Relaxed crystal structures

Ca2Pt7AlP3 (I-4m2), relaxed in r2SCAN:
{"group": "I-4m2", "cell": {"a": 4.008, "c": 26.994}, "sites": [["Ca", "4e", 0, 0, 0.3339], ["Pt", "2a", 0, 0, 0], ["Pt", "4e", 0, 0, 0.2064], ["Pt", "4f", 0, 0.5, 0.0711], ["Pt", "4f", 0, 0.5, 0.5731], ["Al", "2b", 0, 0, 0.5], ["P", "2c", 0, 0.5, 0.25], ["P", "4e", 0, 0, 0.1219]]}

CaAg10P2 (I4/mmm), relaxed in r2SCAN:
{"group": "I4/mmm", "cell": {"a": 4.116, "c": 27.461}, "sites": [["Ca", "2a", 0, 0, 0], ["Ag", "4d", 0, 0.5, 0.25], ["Ag", "8g", 0, 0.5, 0.1003], ["Ag", "4e", 0, 0, 0.1751], ["Ag", "4e", 0, 0, 0.3242], ["P", "4e", 0, 0, 0.4592]]}

CaAg5P (P4/nmm), relaxed in r2SCAN:
{"group": "P4/nmm", "origin": 1, "cell": {"a": 4.143, "c": 15.227}, "sites": [["Ag", "2a", 0, 0, 0], ["Ag", "2c", 0, 0.5, 0.1318], ["Ag", "2c", 0, 0.5, 0.8688], ["Ag", "4f", 0, 0, 0.2648], ["P", "2c", 0, 0.5, 0.3838], ["Ca", "2c", 0, 0.5, 0.5781]]}

CaAg6P (Cmcm), relaxed in r2SCAN:
{"group": "Cmcm", "cell": {"a": 4.09, "b": 34.934, "c": 4.142}, "sites": [["Ag", "4c", 0, 0.029, 0.25], ["Ag", "4c", 0, 0.4705, 0.25], ["Ag", "4c", 0, 0.9121, 0.25], ["Ag", "4c", 0, 0.5877, 0.25], ["Ag", "4c", 0, 0.1467, 0.25], ["Ag", "4c", 0, 0.3534, 0.25], ["P", "4c", 0, 0.8008, 0.25], ["Ca", "4c", 0, 0.7159, 0.25]]}

MgRh6P4 (P-6m2), no spin, relaxed in r2SCAN:
{"group": "P-6m2", "cell": {"a": 7.025, "c": 3.533}, "sites": [["Mg", "1a", 0, 0, 0], ["Rh", "3j", 0.5339, 0.4661, 0], ["Rh", "3k", 0.1925, 0.8075, 0.5], ["P", "1c", "1/3", "2/3", 0], ["P", "3k", 0.8136, 0.1864, 0.5]]}

CaAg5P (I4/mmm), relaxed in r2SCAN:
{"group": "I4/mmm", "cell": {"a": 4.108, "c": 30.97}, "sites": [["Ag", "4c", 0, 0.5, 0], ["Ag", "4e", 0, 0, 0.0665], ["Ag", "4e", 0, 0, 0.4337], ["Ag", "8g", 0, 0.5, 0.1332], ["P", "4e", 0, 0, 0.1926], ["Ca", "4e", 0, 0, 0.2886]]}

CaAg5P (P4/nmm), relaxed in r2SCAN:
{"group": "P4/nmm", "origin": 1, "cell": {"a": 4.141, "c": 30.478}, "sites": [["Ag", "2a", 0, 0, 0], ["Ag", "2c", 0, 0.5, 0.0663], ["Ag", "2c", 0, 0.5, 0.934], ["Ag", "4f", 0, 0, 0.1321], ["Ag", "2c", 0, 0.5, 0.1983], ["Ag", "2c", 0, 0.5, 0.8019], ["Ag", "4f", 0, 0, 0.265], ["Ag", "2b", 0, 0, 0.5], ["P", "2c", 0, 0.5, 0.3248], ["Ca", "2c", 0, 0.5, 0.6562], ["Ca", "2c", 0, 0.5, 0.4218], ["P", "2c", 0, 0.5, 0.5593]]}
